Relaxed structures from a DFT study of gaseous Hf(NMe2)(OH)2; name: (dimethylamido)dihydroxohafnium

They can include metastable forms and fragments. An ion may have rearranged or come apart. Learned potentials proposed many of the starting structures.

The neutral form of Hf(NMe2)(OH)2 (2 C, 8 H, 1 Hf, 1 N and 2 O atoms, doublet), relaxed in ωB97X-D3(BJ):
14
pbc="F F F"
Hf 0.522 0.469 1.369
C -0.635 -1.497 -0.7
N -0.156 -0.151 -0.439
C -0.222 0.703 -1.611
H -0.036 -1.997 -1.487
H -0.572 -2.114 0.211
H -1.69 -1.497 -1.035
H 0.147 1.715 -1.374
H -1.259 0.803 -1.986
H 0.396 0.306 -2.44
O 1.048 2.335 1.45
H 1.35 3.197 1.723
O 0.514 -0.892 2.752
H 0.593 -1.38 3.567

The cation of Hf(NMe2)(OH)2 (2 C, 8 H, 1 Hf, 1 N and 2 O atoms, charge +1, singlet), relaxed in ωB97X-D3(BJ):
14
pbc="F F F"
Hf 0.999 0.306 1.193
C -0.617 -1.493 -0.634
N 0.04 -0.195 -0.449
C -0.203 0.734 -1.558
H -0.236 -1.988 -1.542
H -0.428 -2.153 0.226
H -1.707 -1.363 -0.738
H 0.289 1.702 -1.372
H -1.283 0.913 -1.682
H 0.193 0.318 -2.499
O 1.109 2.186 1.363
H 1.078 3.111 1.622
O 0.526 -0.832 2.626
H 0.239 -1.246 3.444

The anion of Hf(NMe2)(OH)2 (2 C, 8 H, 1 Hf, 1 N and 2 O atoms, charge -1, singlet), relaxed in ωB97X-D3(BJ):
14
pbc="F F F"
Hf 0.775 0.604 1.237
C -0.247 -1.586 -0.724
N -0.262 -0.186 -0.372
C -1.041 0.605 -1.294
H 0.173 -1.759 -1.741
H 0.371 -2.157 -0.011
H -1.265 -2.033 -0.713
H -1.02 1.669 -1.004
H -2.107 0.29 -1.32
H -0.655 0.536 -2.336
O 0.977 2.589 1.247
H 0.448 2.956 1.979
O 2.091 -0.63 2.089
H 1.76 -0.899 2.965
